Relaxed structures from a DFT study of interstitial H in amorphous InGaZnO4

They can include metastable forms and reference structures, such as a clean host or a free molecule. Learned potentials proposed many of the starting structures, and made any amorphous part.

A periodic cell (Ga24HIn24O96Zn24, charge +1), relaxed in r2SCAN:
169
Lattice="12.9211 0 0 0 12.9211 0 0 0 12.9211" pbc="T T T"
Zn 11.98 5.215 0.028
O 3.657 12.288 0.082
Ga 8.892 6.826 0.165
O 9.064 11.47 0.249
O 8.352 3.676 0.305
In 3.702 4.706 0.484
O 2.863 6.763 0.474
Ga 9.98 0.084 0.576
O 5.938 7.879 0.635
Ga 4.105 8.191 0.801
O 1.273 11.172 0.849
O 5.805 4.874 1.118
O 11.419 9.679 1.054
O 6.468 1.481 1.17
O 3.487 2.489 1.346
In 7.468 9.768 1.284
O 9.648 1.626 1.508
O 0.537 2.592 1.485
In 12.098 7.787 1.481
Ga 12.526 11.03 1.491
O 11.511 12.609 1.521
Ga 7.958 2.44 1.646
O 12.887 5.838 1.579
O 3.707 9.703 1.703
O 8.135 6.527 1.865
In 11.473 2.751 2.027
Ga 6.218 6.486 2.001
In 2.947 11.57 2.025
Ga 2.013 3.191 2.345
Zn 1.675 6.517 2.321
Zn 4.931 1.518 2.39
O 2.837 4.872 2.41
O 4.495 7.276 2.605
O 0.918 8.43 2.599
O 6.142 10.039 2.852
O 10.745 4.394 2.984
O 8.816 9.922 2.983
O 3.769 0.133 3.149
Zn 9.379 5.704 3.099
O 10.772 7.287 3.204
O 8.125 2.943 3.367
O 12.585 10.999 3.371
O 5.009 2.864 3.748
Zn 12.187 5.467 3.716
In 4.214 9.172 3.681
In 11.236 12.644 3.666
O 11.595 1.766 3.932
O 6.194 5.923 3.93
Ga 9.839 8.682 3.917
Ga 0.881 9.7 3.927
Zn 3.953 5.959 3.955
O 2.522 10.63 4.011
O 9.214 0.238 4.056
O 1.906 2.746 4.109
O 1.012 6.067 4.204
Ga 7.241 9.737 4.274
Zn 9.653 2.231 4.353
In 6.675 3.907 4.387
O 8.178 8.201 4.749
Ga 3.579 3.013 4.876
O 8.618 5.346 4.969
In 2.988 12.731 5.043
O 3.315 7.675 5.119
Ga 7.362 6.687 5.212
Ga 7.919 12.771 5.238
O 1.012 0.327 5.303
O 5.511 9.439 5.327
In 0.21 2.459 5.372
O 3.801 4.747 5.446
Ga 1.528 7.256 5.439
O 10.635 9.482 5.387
H 11.749 11.026 5.421
O 6.169 0.19 5.502
O 11.992 4.362 5.518
O 0.546 8.828 5.59
O 7.755 10.905 5.657
O 11.451 11.919 5.705
O 3.662 1.62 6.085
O 9.458 2.763 6.188
O 6.351 3.511 6.355
In 10.074 4.747 6.449
Zn 4.65 8.023 6.601
In 9.672 10.958 6.578
In 5.62 11.173 6.655
O 3.574 11.633 6.695
Ga 0.016 12.687 6.73
O 6.457 6.907 6.807
O 8.82 12.876 6.925
In 5.751 1.628 7.009
O 1.496 3.497 7.012
O 10.571 6.857 7.004
In 11.809 8.544 6.952
O 12.34 1.438 7.08
Zn 0.025 4.929 7.107
O 1.226 6.464 7.152
In 2.965 5.092 7.271
Zn 6.643 5.036 7.446
Ga 9.114 1.672 7.572
O 0.441 11.178 7.618
Zn 2.53 2.037 7.788
Zn 2.289 10.805 7.796
O 3.843 6.856 7.993
O 5.394 9.57 8.033
O 8.606 5.187 8.066
O 10.745 10.12 8.091
O 5.826 12.594 8.236
O 11.521 4.304 8.294
Ga 9.354 6.872 8.418
Zn 6.637 8.149 8.418
O 7.513 1.983 8.513
O 4.425 2.041 8.564
Zn 12.015 2.39 8.693
Zn 1.73 7.673 8.734
O 8.448 8.426 8.801
O 2.7 9.32 8.898
O 2.131 0.534 8.979
O 10.218 1.633 9.004
O 12.765 8.412 8.964
O 5.994 4.88 9.215
Zn 7.342 0.161 9.334
O 3.107 4.347 9.251
In 4.169 0.133 9.51
In 12.45 10.535 9.477
Zn 7.854 3.788 9.579
Ga 4.368 9.515 9.626
Zn 9.447 9.876 9.567
In 4.408 6.239 9.93
O 10.32 6.59 9.94
O 8.931 11.843 9.913
O 11.96 12.613 9.901
Ga 10.954 4.857 9.955
In 4.843 3.33 10.143
Ga 10.262 0.255 10.176
O 0.289 2.516 10.205
O 5.506 8.074 10.206
Ga 0.782 0.357 10.283
In 1.403 4.406 10.446
O 2.215 6.587 10.409
O 4.166 11.167 10.478
O 1.164 11.345 10.474
O 9.572 3.851 10.595
O 10.915 9.637 10.845
In 11.805 7.653 10.882
O 12.474 5.347 10.966
O 4.377 1.528 11.224
O 6.734 3.166 11.226
O 6.592 12.875 11.156
O 4.77 4.987 11.611
Zn 7.919 11.545 11.628
O 9.89 1.03 11.843
Zn 6.723 8.124 11.776
O 7.625 6.209 11.88
Ga 1.991 7.559 11.959
O 3.272 8.934 11.975
In 2.361 10.822 11.986
O 1.055 0.746 12.07
Zn 5.248 11.631 12.11
Zn 6.238 1.528 12.184
Ga 9.692 2.922 12.161
O 2.129 3.632 12.228
O 0.301 8.072 12.308
O 6.575 10.296 12.334
Zn 0.237 2.512 12.367
Ga 6.755 4.665 12.405
In 2.886 1.425 12.633
Zn 10.13 9.849 12.615
O 11.382 3.337 12.846
O 8.584 8.645 12.761
O 10.721 6.778 12.869

A periodic cell (Ga24HIn24O96Zn24, charge +1), relaxed in HSE06:
169
Lattice="12.9211 0 0 0 12.9211 0 0 0 12.9211" pbc="T T T"
Zn 11.97 5.235 0.019
O 3.648 12.275 0.078
Ga 8.881 6.837 0.174
O 9.09 11.488 0.238
O 8.345 3.654 0.295
In 3.691 4.713 0.473
O 2.865 6.763 0.474
Ga 10 0.095 0.573
O 5.921 7.876 0.64
Ga 4.094 8.189 0.817
O 1.276 11.181 0.865
O 11.445 9.68 1.032
O 5.785 4.881 1.098
O 6.472 1.483 1.175
O 3.473 2.468 1.344
In 7.454 9.762 1.293
O 9.659 1.628 1.514
O 0.526 2.603 1.492
In 12.082 7.791 1.486
Ga 12.53 11.03 1.504
O 11.514 12.605 1.531
Ga 7.965 2.432 1.648
O 12.865 5.854 1.582
O 3.704 9.691 1.731
O 8.122 6.509 1.862
In 11.473 2.767 2.03
Ga 6.209 6.476 2
In 2.952 11.554 2.028
Ga 2.014 3.182 2.34
Zn 1.654 6.51 2.315
Zn 4.924 1.514 2.394
O 2.827 4.863 2.39
O 4.504 7.271 2.621
O 0.89 8.431 2.602
O 6.14 10.031 2.854
O 10.748 4.397 2.983
O 8.801 9.92 2.979
Zn 9.379 5.707 3.106
O 3.77 0.108 3.151
O 10.754 7.304 3.196
O 8.114 2.946 3.367
O 12.571 10.999 3.38
Zn 12.188 5.475 3.719
In 4.213 9.168 3.693
In 11.237 12.661 3.658
O 4.991 2.857 3.757
O 11.599 1.771 3.927
O 6.206 5.894 3.928
Ga 9.821 8.688 3.917
Ga 0.872 9.698 3.925
Zn 3.946 5.948 3.958
O 2.511 10.617 4.005
O 9.222 0.24 4.066
O 1.899 2.752 4.107
O 1.016 6.078 4.207
Ga 7.232 9.741 4.276
Zn 9.65 2.238 4.358
In 6.656 3.887 4.386
O 8.158 8.196 4.728
Ga 3.565 3.011 4.887
O 8.637 5.355 4.982
In 2.985 12.736 5.034
O 3.314 7.68 5.122
Ga 7.367 6.675 5.203
Ga 7.927 12.766 5.244
O 1.02 0.329 5.294
O 5.505 9.458 5.324
In 0.21 2.462 5.368
Ga 1.53 7.261 5.445
O 10.622 9.479 5.387
H 11.752 11.033 5.393
O 6.187 0.192 5.529
O 11.99 4.359 5.519
O 3.791 4.74 5.457
O 0.534 8.822 5.591
O 7.764 10.905 5.652
O 11.456 11.918 5.687
O 3.663 1.615 6.087
O 9.475 2.763 6.198
O 6.361 3.501 6.352
In 10.079 4.746 6.456
Zn 4.658 8.013 6.598
In 9.683 10.964 6.559
In 5.613 11.183 6.652
O 3.574 11.62 6.656
Ga 0.017 12.688 6.71
O 6.47 6.905 6.797
In 11.798 8.551 6.948
O 8.839 12.869 6.918
In 5.749 1.632 7.017
O 1.508 3.497 7.005
O 10.587 6.859 7.015
O 12.372 1.441 7.074
Zn 0.033 4.923 7.099
O 1.239 6.463 7.152
In 2.961 5.093 7.277
Zn 6.651 5.034 7.447
Ga 9.121 1.663 7.57
O 0.444 11.202 7.626
Zn 2.534 2.036 7.799
Zn 2.286 10.791 7.755
O 3.867 6.832 7.989
O 5.422 9.579 8.023
O 8.618 5.19 8.067
O 10.746 10.133 8.075
O 5.807 12.594 8.239
O 11.53 4.304 8.295
Ga 9.37 6.866 8.424
Zn 6.654 8.152 8.41
O 7.524 1.969 8.508
O 4.437 2.044 8.572
Zn 12.02 2.388 8.69
Zn 1.721 7.677 8.745
O 8.461 8.411 8.813
O 2.723 9.312 8.853
O 2.148 0.54 9.009
O 10.229 1.614 8.994
O 12.758 8.431 8.956
O 3.091 4.341 9.25
O 5.988 4.874 9.211
Zn 7.332 0.149 9.332
In 4.175 0.145 9.527
In 12.449 10.543 9.47
Zn 7.859 3.779 9.586
Ga 4.378 9.526 9.593
Zn 9.456 9.884 9.554
In 4.411 6.242 9.924
O 10.346 6.585 9.937
O 8.929 11.851 9.925
O 11.963 12.608 9.916
Ga 10.971 4.852 9.955
In 4.835 3.341 10.142
Ga 10.267 0.254 10.181
O 0.295 2.521 10.208
O 5.492 8.082 10.202
Ga 0.787 0.345 10.291
O 2.229 6.596 10.409
In 1.409 4.396 10.458
O 4.162 11.164 10.46
O 1.15 11.332 10.493
O 9.588 3.846 10.592
O 10.916 9.636 10.838
In 11.803 7.667 10.874
O 12.488 5.335 10.963
O 4.37 1.54 11.225
O 6.718 3.179 11.225
O 6.579 12.881 11.159
O 4.749 4.991 11.597
Zn 7.914 11.576 11.653
O 9.908 1.04 11.845
Zn 6.704 8.127 11.787
O 7.618 6.213 11.892
Ga 1.993 7.558 11.961
O 3.243 8.949 12.011
In 2.347 10.826 11.998
O 1.069 0.752 12.067
Zn 5.239 11.615 12.093
Zn 6.236 1.539 12.185
Ga 9.703 2.929 12.162
O 2.132 3.635 12.235
O 0.294 8.037 12.293
Zn 0.239 2.511 12.371
Ga 6.753 4.668 12.405
O 6.583 10.307 12.356
In 2.891 1.415 12.631
Zn 10.129 9.85 12.62
O 8.575 8.653 12.785
O 11.381 3.347 12.856
O 10.706 6.788 12.871

A periodic cell (Ga24HIn24O96Zn24, charge +1), relaxed in r2SCAN:
169
Lattice="12.9211 0 0 0 12.9211 0 0 0 12.9211" pbc="T T T"
Zn 11.971 5.21 0.044
O 3.649 12.294 0.072
Ga 8.904 6.833 0.163
O 8.359 3.711 0.292
O 9.055 11.489 0.263
In 3.72 4.707 0.481
O 2.887 6.764 0.46
Ga 9.966 0.098 0.618
O 5.957 7.871 0.622
Ga 4.128 8.189 0.785
O 1.258 11.178 0.839
O 11.433 9.703 1.02
O 5.822 4.868 1.124
O 6.46 1.507 1.174
O 3.488 2.498 1.346
In 7.467 9.771 1.288
O 9.62 1.659 1.508
O 0.534 2.607 1.477
O 0.007 5.878 1.537
In 12.136 7.821 1.453
Ga 12.506 11.076 1.494
Ga 7.94 2.489 1.638
O 11.483 12.641 1.592
O 3.737 9.699 1.69
O 8.158 6.529 1.863
In 11.468 2.717 2.036
Ga 6.243 6.483 1.996
In 2.944 11.556 2.006
Ga 2.011 3.2 2.336
Zn 1.7 6.53 2.313
Zn 4.912 1.487 2.384
O 2.849 4.876 2.411
O 4.53 7.257 2.601
O 0.961 8.423 2.58
O 10.806 4.448 2.886
O 6.157 10.002 2.871
O 8.822 9.944 2.977
O 3.735 0.127 3.135
Zn 9.418 5.72 3.096
O 10.805 7.332 3.172
O 8.123 3.013 3.358
O 12.56 10.946 3.359
Zn 12.227 5.462 3.671
In 4.23 9.155 3.67
O 4.957 2.804 3.77
In 11.262 12.581 3.799
O 11.547 1.764 3.938
Zn 3.954 5.943 3.944
O 6.25 5.897 3.929
Ga 9.884 8.737 3.874
Ga 0.896 9.707 3.895
O 9.128 0.196 4.035
O 2.546 10.615 3.984
O 1.867 2.757 4.1
O 1.026 6.053 4.205
Zn 9.578 2.128 4.332
Ga 7.262 9.716 4.292
In 6.596 3.869 4.371
O 8.227 8.184 4.744
Ga 3.523 2.994 4.898
O 8.751 5.404 4.992
In 2.928 12.688 5.021
O 0.909 0.205 5.147
O 3.339 7.633 5.097
Ga 7.409 6.662 5.199
Ga 7.834 12.746 5.229
In 0.19 2.394 5.34
O 5.508 9.409 5.336
O 3.875 4.72 5.442
Ga 1.552 7.238 5.44
O 10.602 9.444 5.434
O 6.073 0.153 5.477
O 12.001 4.336 5.509
O 0.631 8.839 5.551
O 7.745 10.887 5.657
O 11.237 12.281 5.838
O 3.576 1.577 6.08
O 9.5 2.672 6.177
H 10.055 7.542 6.244
O 6.426 3.45 6.355
In 10.097 4.631 6.447
In 9.725 11.07 6.508
Zn 4.676 8.006 6.575
In 5.577 11.167 6.647
Ga 12.852 12.595 6.634
O 3.516 11.607 6.69
O 6.514 6.881 6.801
In 5.679 1.601 6.995
O 1.584 3.561 6.98
O 10.535 7.107 6.972
In 12.017 8.953 6.974
O 8.601 12.869 6.985
Zn 0.102 4.904 7.057
O 12.826 1.429 7.221
O 1.269 6.474 7.161
In 3.034 5.101 7.274
Zn 6.671 5.003 7.433
Ga 9.042 1.637 7.57
O 0.352 11.053 7.563
Zn 2.39 1.964 7.756
Zn 2.24 10.833 7.847
O 8.667 5.199 8.011
O 3.923 6.856 7.981
O 5.413 9.591 8.047
O 10.7 10.238 8.123
O 11.543 4.316 8.242
O 5.78 12.61 8.224
Zn 6.614 8.141 8.407
O 4.37 2.062 8.543
Ga 9.305 6.879 8.46
O 7.498 2 8.567
Zn 12.035 2.378 8.666
Zn 1.716 7.686 8.744
O 10.267 1.577 8.909
O 8.412 8.407 8.875
O 2.708 9.315 8.889
O 2.136 0.488 9.004
O 12.768 8.471 8.973
O 6.053 4.872 9.214
Zn 7.327 0.124 9.295
O 3.157 4.405 9.279
In 4.168 0.155 9.531
Zn 7.852 3.75 9.608
Ga 4.369 9.523 9.623
Zn 9.406 9.911 9.551
In 12.397 10.576 9.559
Ga 11 4.826 9.935
In 4.427 6.244 9.936
O 10.401 6.57 9.854
O 8.917 11.867 9.937
O 11.952 12.634 9.982
In 4.862 3.329 10.121
Ga 10.244 0.283 10.185
O 0.295 2.551 10.204
O 5.506 8.081 10.213
Ga 0.783 0.371 10.293
In 1.431 4.425 10.447
O 2.22 6.608 10.401
O 4.155 11.169 10.478
O 1.171 11.345 10.454
O 9.604 3.825 10.562
O 10.875 9.624 10.845
In 11.8 7.658 10.89
O 12.489 5.346 10.964
O 6.56 12.877 11.137
O 4.372 1.55 11.226
O 6.735 3.162 11.241
O 4.804 4.997 11.612
Zn 7.906 11.585 11.649
Zn 6.742 8.136 11.765
O 9.869 1.043 11.855
O 7.647 6.215 11.864
Ga 2.002 7.57 11.957
O 3.281 8.943 11.974
In 2.355 10.821 11.979
O 1.051 0.763 12.075
Zn 5.238 11.623 12.105
Zn 6.233 1.522 12.185
Ga 9.694 2.934 12.165
O 2.144 3.647 12.23
O 0.316 8.11 12.284
O 6.577 10.308 12.345
Zn 0.238 2.534 12.36
Ga 6.754 4.682 12.394
In 2.884 1.435 12.635
Zn 10.112 9.869 12.618
O 11.382 3.339 12.847
O 10.732 6.79 12.833
O 8.583 8.651 12.766

A periodic cell (Ga24HIn24O96Zn24, charge +1), relaxed in HSE06:
169
Lattice="12.9211 0 0 0 12.9211 0 0 0 12.9211" pbc="T T T"
Zn 11.963 5.231 0.033
O 3.646 12.279 0.067
Ga 8.892 6.843 0.169
O 8.35 3.689 0.284
O 9.075 11.504 0.257
In 3.708 4.714 0.473
O 2.889 6.764 0.462
Ga 9.982 0.109 0.614
O 5.939 7.866 0.63
Ga 4.119 8.185 0.801
O 1.268 11.19 0.851
O 11.465 9.705 0.994
O 5.8 4.876 1.106
O 6.462 1.508 1.18
O 3.472 2.479 1.343
In 7.462 9.777 1.296
O 9.629 1.66 1.514
O 0.523 2.62 1.488
O 12.903 5.892 1.543
In 12.123 7.827 1.461
Ga 12.516 11.077 1.499
Ga 7.946 2.481 1.641
O 11.485 12.634 1.591
O 3.73 9.684 1.717
O 8.147 6.51 1.857
In 11.466 2.732 2.04
Ga 6.237 6.473 1.997
In 2.953 11.54 2.009
Ga 2.011 3.191 2.334
Zn 1.679 6.525 2.31
Zn 4.905 1.486 2.388
O 2.837 4.869 2.394
O 4.542 7.252 2.622
O 0.936 8.425 2.588
O 10.806 4.444 2.898
O 6.155 10.003 2.865
O 8.815 9.95 2.973
O 3.742 0.102 3.135
Zn 9.422 5.724 3.1
O 10.787 7.349 3.157
O 8.106 3.009 3.361
O 12.559 10.955 3.359
Zn 12.226 5.467 3.677
In 4.23 9.153 3.681
O 4.933 2.806 3.773
In 11.252 12.588 3.779
O 11.55 1.76 3.929
Zn 3.945 5.934 3.95
O 6.266 5.865 3.931
Ga 9.859 8.735 3.874
Ga 0.89 9.712 3.896
O 9.132 0.198 4.042
O 2.539 10.608 3.981
O 1.858 2.763 4.102
O 1.026 6.068 4.211
Zn 9.576 2.13 4.334
Ga 7.251 9.725 4.288
In 6.574 3.845 4.37
O 8.195 8.179 4.702
Ga 3.507 2.996 4.91
O 8.788 5.431 5.008
In 2.933 12.695 5.012
O 3.338 7.642 5.102
O 0.933 0.218 5.162
Ga 7.418 6.65 5.192
Ga 7.85 12.74 5.24
In 0.183 2.388 5.332
O 5.505 9.432 5.329
Ga 1.554 7.248 5.446
O 10.58 9.413 5.442
O 6.098 0.157 5.508
O 11.996 4.326 5.513
O 3.851 4.718 5.452
O 0.626 8.844 5.559
O 7.757 10.885 5.651
O 11.258 12.236 5.798
O 3.587 1.576 6.082
O 9.488 2.669 6.183
H 10.087 7.558 6.255
O 6.416 3.452 6.351
In 10.098 4.614 6.452
In 9.739 11.061 6.487
Zn 4.688 7.997 6.57
In 5.577 11.176 6.645
Ga 12.848 12.597 6.618
O 3.526 11.598 6.653
O 6.528 6.884 6.791
In 5.686 1.606 7.004
O 1.589 3.555 6.986
Zn 0.105 4.895 7.05
O 10.561 7.13 6.985
In 12.012 8.956 6.976
O 8.638 12.854 6.978
O 12.773 1.429 7.189
O 1.277 6.472 7.16
In 3.023 5.102 7.283
Zn 6.684 5.007 7.437
Ga 9.056 1.621 7.573
O 0.358 11.071 7.562
Zn 2.419 1.973 7.766
Zn 2.24 10.789 7.77
O 8.685 5.213 8.001
O 3.951 6.825 7.977
O 5.43 9.592 8.031
O 10.71 10.254 8.108
O 11.543 4.316 8.242
O 5.765 12.607 8.23
Zn 6.632 8.146 8.406
Ga 9.331 6.883 8.456
O 7.508 1.984 8.559
O 4.39 2.06 8.553
Zn 12.04 2.376 8.665
Zn 1.7 7.685 8.759
O 2.724 9.302 8.844
O 10.267 1.574 8.92
O 8.429 8.403 8.875
O 2.144 0.51 9.027
O 12.764 8.491 8.97
O 6.052 4.858 9.213
Zn 7.315 0.118 9.304
O 3.143 4.397 9.281
In 4.163 0.159 9.536
Zn 9.422 9.922 9.536
Zn 7.849 3.732 9.618
Ga 4.373 9.528 9.589
In 12.406 10.587 9.551
O 10.425 6.572 9.848
Ga 11.008 4.828 9.933
In 4.43 6.241 9.929
O 8.916 11.875 9.948
O 11.956 12.635 9.984
In 4.852 3.336 10.125
Ga 10.25 0.282 10.19
O 0.298 2.552 10.206
O 5.492 8.087 10.206
Ga 0.785 0.372 10.302
O 2.233 6.612 10.403
In 1.434 4.415 10.458
O 4.151 11.164 10.457
O 1.156 11.346 10.481
O 9.61 3.832 10.565
O 10.883 9.632 10.838
In 11.791 7.674 10.892
O 12.498 5.333 10.958
O 6.553 12.881 11.148
O 4.363 1.554 11.223
O 6.715 3.171 11.244
O 4.784 4.999 11.601
Zn 7.905 11.606 11.67
Zn 6.72 8.143 11.78
O 9.886 1.053 11.857
O 7.636 6.221 11.877
Ga 2.004 7.567 11.959
O 3.254 8.956 12.005
In 2.345 10.826 11.989
O 1.063 0.774 12.076
Zn 5.231 11.606 12.083
Zn 6.225 1.531 12.19
Ga 9.703 2.943 12.165
O 2.146 3.652 12.237
O 0.31 8.072 12.274
Zn 0.242 2.538 12.372
Ga 6.748 4.686 12.394
O 6.586 10.312 12.36
In 2.89 1.422 12.634
Zn 10.115 9.871 12.623
O 10.717 6.802 12.827
O 8.579 8.66 12.792
O 11.38 3.35 12.857

A periodic cell (Ga24HIn24O96Zn24, charge +1), relaxed in r2SCAN:
169
Lattice="12.9211 0 0 0 12.9211 0 0 0 12.9211" pbc="T T T"
Zn 11.925 5.208 0.121
O 3.648 12.304 0.078
Ga 8.93 6.839 0.221
O 8.374 3.709 0.291
O 9.057 11.482 0.253
In 3.744 4.711 0.486
O 2.894 6.769 0.482
Ga 9.959 0.088 0.618
O 5.995 7.885 0.673
Ga 4.155 8.182 0.816
O 1.26 11.227 0.867
O 11.462 9.761 0.999
O 5.841 4.871 1.138
O 6.466 1.506 1.188
O 3.498 2.472 1.346
In 12.283 7.907 1.309
In 7.439 9.818 1.293
O 0.561 2.609 1.427
O 9.595 1.635 1.524
O 0.026 5.931 1.549
Ga 12.504 11.14 1.515
Ga 7.94 2.487 1.626
O 11.483 12.701 1.62
O 3.679 9.691 1.693
O 8.21 6.442 1.917
In 11.497 2.622 2.009
Ga 6.27 6.477 2.025
In 2.95 11.575 2.029
Ga 2.028 3.187 2.319
Zn 1.725 6.53 2.334
Zn 4.909 1.478 2.385
O 2.866 4.866 2.416
O 4.536 7.272 2.621
O 0.977 8.451 2.619
O 10.855 4.44 2.774
O 6.097 10.08 2.86
Zn 9.134 5.159 3.05
O 8.78 10.044 2.965
O 3.75 0.122 3.165
O 8.191 3.2 3.3
O 11.055 7.642 3.299
O 12.538 10.977 3.38
Zn 12.294 5.296 3.652
In 4.186 9.17 3.681
O 4.973 2.773 3.793
O 6.249 5.891 3.934
H 11.817 7.818 3.878
Ga 9.781 8.859 3.926
Ga 0.863 9.735 3.943
In 11.261 12.603 3.861
O 11.555 1.783 3.951
Zn 3.969 5.952 3.955
O 2.515 10.628 4.024
O 9.118 0.267 4.069
O 1.875 2.753 4.086
O 1.01 6.064 4.196
Ga 7.183 9.773 4.291
Zn 9.594 2.171 4.381
In 6.575 3.868 4.414
O 8.139 8.2 4.596
Ga 3.52 2.991 4.908
O 8.694 5.328 5.002
In 2.922 12.701 5.043
O 0.894 0.218 5.147
O 3.31 7.66 5.104
Ga 7.45 6.668 5.191
O 5.484 9.434 5.335
Ga 7.835 12.76 5.261
In 0.217 2.399 5.361
O 3.891 4.72 5.435
O 10.569 9.565 5.41
O 6.073 0.169 5.497
O 12.034 4.309 5.489
Ga 1.531 7.242 5.45
O 0.459 8.759 5.527
O 7.745 10.9 5.672
O 11.235 12.396 5.917
O 3.555 1.582 6.101
O 9.538 2.743 6.204
O 6.415 3.441 6.385
In 10.136 4.741 6.485
Zn 4.695 8.009 6.572
In 9.755 11.126 6.568
In 5.598 11.182 6.671
O 3.543 11.619 6.694
Ga 12.885 12.624 6.679
O 6.532 6.897 6.776
In 11.745 8.606 6.936
In 5.662 1.602 7.022
O 1.614 3.578 6.967
O 10.554 6.88 6.998
O 8.603 12.9 7.008
Zn 0.106 4.897 7.074
O 1.287 6.464 7.158
O 0.043 1.456 7.287
In 3.058 5.1 7.281
Zn 6.694 5.021 7.436
Ga 9.072 1.681 7.579
O 0.435 11.15 7.633
Zn 2.333 1.949 7.793
Zn 2.283 10.795 7.822
O 3.945 6.863 7.964
O 8.632 5.154 8.067
O 5.452 9.598 8.057
O 10.708 10.145 8.103
O 5.793 12.624 8.249
O 11.567 4.313 8.255
Zn 6.662 8.143 8.396
Ga 9.377 6.833 8.451
O 7.532 2.016 8.587
O 4.348 2.062 8.565
Zn 12.074 2.386 8.7
Zn 1.711 7.696 8.72
O 10.332 1.515 8.882
O 8.45 8.358 8.885
O 12.744 8.39 8.937
O 2.745 9.298 8.882
O 2.143 0.493 9.111
O 6.037 4.887 9.207
Zn 7.361 0.147 9.296
O 3.175 4.435 9.294
In 12.403 10.475 9.47
In 4.191 0.167 9.567
Zn 7.9 3.799 9.59
Ga 4.403 9.523 9.63
Zn 9.414 9.867 9.557
In 4.46 6.258 9.921
O 10.353 6.513 9.947
O 8.937 11.846 9.925
Ga 11.081 4.804 9.976
O 11.967 12.543 9.982
In 4.87 3.347 10.128
Ga 10.277 0.251 10.183
O 5.542 8.087 10.22
Ga 0.816 0.103 10.338
O 0.167 2.857 10.269
O 2.25 6.642 10.396
O 9.66 3.784 10.548
In 1.454 4.53 10.484
O 1.144 11.172 10.537
O 4.156 11.166 10.489
O 10.884 9.585 10.84
In 11.812 7.625 10.879
O 12.504 5.465 11.048
O 6.581 12.889 11.143
O 6.757 3.183 11.234
O 4.399 1.568 11.253
O 4.836 5.032 11.625
Zn 7.917 11.571 11.628
Zn 6.765 8.121 11.787
O 9.904 1.027 11.854
O 7.674 6.231 11.913
O 1.026 0.795 12.015
Ga 2.047 7.576 11.958
O 3.353 8.92 11.987
In 2.396 10.767 12.047
Zn 5.247 11.648 12.106
Zn 6.25 1.544 12.184
Ga 9.7 2.924 12.151
O 2.206 3.665 12.224
O 0.371 8.178 12.249
Zn 0.21 2.572 12.276
O 6.575 10.312 12.336
Ga 6.761 4.698 12.391
In 2.857 1.464 12.607
Zn 10.118 9.857 12.607
O 8.588 8.654 12.836
O 11.366 3.341 12.873
O 10.761 6.841 12.908
